Relaxed structures from a DFT study of Al substituting for Si at the (011) twin boundary in C54 TiSi2

They can include metastable forms and reference structures, such as a clean host or a free molecule. Learned potentials proposed many of the starting structures, and made any amorphous part.

A slab (AlSi127Ti64), relaxed in r2SCAN with the first 40 atoms held:
192
Lattice="9.5577 5.9227 0 -9.5577 5.9227 0 0 0 36.36" pbc="T T F"
Si 0.636 0.672 14.702
Si -5.349 3.63 14.705
Si -0.57 3.63 14.705
Si 4.209 3.63 14.705
Si -4.143 6.595 14.702
Si 0.636 6.595 14.702
Si 5.415 6.595 14.702
Si -0.57 9.553 14.705
Si -2.964 2.669 15.547
Si 1.815 2.669 15.547
Si -6.527 5.633 15.548
Si -1.748 5.633 15.548
Si 3.031 5.633 15.548
Si 7.81 5.633 15.548
Si -2.964 8.592 15.547
Si 1.815 8.592 15.547
Ti -0.604 1.732 16.701
Ti -4.108 4.691 16.7
Ti 0.671 4.692 16.7
Ti 5.45 4.691 16.7
Ti -5.383 7.656 16.701
Ti -0.604 7.655 16.701
Ti 4.175 7.655 16.701
Ti 0.671 10.614 16.7
Si -2.963 2.673 17.856
Si 1.816 2.673 17.856
Si -6.526 5.635 17.856
Si -1.747 5.635 17.856
Si 3.032 5.635 17.856
Si 7.811 5.635 17.856
Si -2.963 8.596 17.856
Si 1.816 8.596 17.856
Si 0.637 0.671 18.694
Si -5.348 3.632 18.695
Si -0.569 3.632 18.695
Si 4.21 3.632 18.695
Si -4.142 6.594 18.694
Si 0.637 6.594 18.694
Si 5.416 6.594 18.694
Si -0.569 9.555 18.695
Si -0.214 3.079 6.499
Si 4.565 3.079 6.499
Si -0.214 9.001 6.499
Si 4.565 9.001 6.499
Si -5.43 5.34 6.907
Si -0.651 5.341 6.907
Si 4.128 5.341 6.906
Si -0.651 11.263 6.907
Ti -2.95 4.286 7.747
Ti 1.829 4.286 7.747
Ti 6.607 4.286 7.747
Ti 1.828 10.209 7.747
Ti -1.768 1.414 7.801
Ti -6.547 7.336 7.801
Ti -1.768 7.336 7.801
Ti 3.011 7.336 7.801
Si -8.889 6.335 8.734
Si -4.111 6.335 8.734
Si 0.668 6.335 8.734
Si 5.447 6.335 8.734
Si -5.333 3.397 8.818
Si -0.554 3.397 8.818
Si 4.225 3.397 8.818
Si -0.554 9.32 8.818
Si -2.967 2.441 9.727
Si 1.812 2.441 9.727
Si -6.502 5.354 9.726
Si -1.723 5.354 9.726
Si 3.056 5.354 9.726
Si 7.835 5.354 9.726
Si -2.967 8.364 9.727
Si 1.812 8.364 9.727
Ti -0.564 1.477 10.704
Ti -4.131 4.471 10.728
Ti 0.648 4.471 10.729
Ti 5.426 4.471 10.728
Ti -5.343 7.4 10.704
Ti -0.564 7.4 10.704
Ti 4.215 7.4 10.704
Ti 0.648 10.394 10.728
Si -1.753 3.527 11.686
Si 3.026 3.527 11.686
Si -7.726 6.507 11.669
Si -2.948 6.507 11.669
Si 1.831 6.507 11.669
Si 6.61 6.507 11.668
Si -1.753 9.45 11.686
Si 3.026 9.45 11.686
Si 0.621 2.518 12.719
Si -5.333 5.48 12.723
Si -0.554 5.48 12.723
Si 4.225 5.481 12.723
Si -4.157 8.44 12.719
Si 0.622 8.44 12.719
Si 5.4 8.44 12.719
Si -0.554 11.403 12.723
Ti -1.749 1.593 13.671
Ti -2.965 4.554 13.672
Ti 1.814 4.554 13.672
Ti 6.593 4.554 13.672
Ti -6.528 7.516 13.67
Ti -1.749 7.516 13.671
Ti 3.03 7.516 13.67
Ti 1.814 10.476 13.672
Ti -1.744 1.595 19.727
Ti -2.966 4.556 19.726
Ti 1.813 4.556 19.728
Ti 6.591 4.555 19.725
Ti -6.523 7.517 19.729
Ti -1.745 7.518 19.729
Ti 3.034 7.517 19.728
Ti 1.813 10.479 19.728
Si 0.624 2.527 20.681
Si -5.332 5.487 20.683
Si -0.556 5.488 20.682
Si 4.222 5.487 20.681
Si -4.157 8.452 20.686
Si 0.624 8.451 20.682
Si 5.402 8.451 20.683
Si -0.556 11.412 20.681
Si -1.755 3.537 21.721
Si 3.024 3.537 21.726
Si -7.734 6.498 21.724
Si -2.96 6.495 21.722
Si 1.822 6.496 21.723
Si 6.599 6.495 21.717
Si -1.759 9.465 21.722
Si 3.023 9.465 21.727
Ti -0.562 1.497 22.676
Ti -4.152 4.457 22.684
Ti 0.628 4.458 22.679
Ti 5.4 4.462 22.681
Ti -5.339 7.416 22.686
Ti -0.564 7.426 22.68
Ti 4.216 7.42 22.679
Ti 0.628 10.387 22.679
Si -2.954 2.412 23.625
Si 1.826 2.421 23.64
Si -6.536 5.379 23.644
Si -1.757 5.38 23.631
Si 3.018 5.38 23.64
Si 7.794 5.388 23.637
Si 1.824 8.347 23.634
Si -2.961 8.354 23.63
Si 0.63 0.46 24.671
Si -5.341 3.434 24.689
Si -0.556 3.437 24.682
Si 4.225 3.431 24.695
Si -4.13 6.375 24.699
Si 0.629 6.382 24.67
Si 5.408 6.381 24.67
Si -0.555 9.371 24.678
Ti -1.751 1.418 25.637
Ti -2.957 4.296 25.618
Ti -6.525 7.32 25.633
Ti -1.726 7.35 25.581
Ti 3.03 7.327 25.63
Ti 1.82 4.344 25.658
Ti 6.603 4.346 25.655
Ti 1.823 10.267 25.657
Si 0.658 2.299 26.635
Si -0.606 5.323 26.637
Si 4.201 5.305 26.638
Si -4.118 8.221 26.622
Si 0.655 8.217 26.628
Si 5.426 8.212 26.648
Si -0.584 11.228 26.63
Si -5.317 5.298 26.675
Si -7.728 6.26 27.544
Si 1.825 6.264 27.535
Si 6.606 6.256 27.546
Si 3.057 3.279 27.616
Al -2.918 6.201 27.552
Si -1.73 9.144 27.608
Si 3.045 9.182 27.615
Si -1.759 3.307 27.653
Ti -0.564 1.233 28.61
Ti 0.604 4.285 28.553
Ti 5.412 4.258 28.553
Ti 4.198 7.136 28.618
Ti -5.375 7.169 28.636
Ti 0.604 10.199 28.556
Ti -4.216 4.205 28.66
Ti -0.508 7.156 28.671
Si -3.042 8.134 29.431
Si -3.037 2.232 29.486
Si 1.728 2.293 29.453
Si 1.757 8.244 29.491
Si 6.998 5.888 29.852
Si -7.418 5.953 29.867
Si 2.116 5.975 29.864
Si -2.62 5.901 29.955
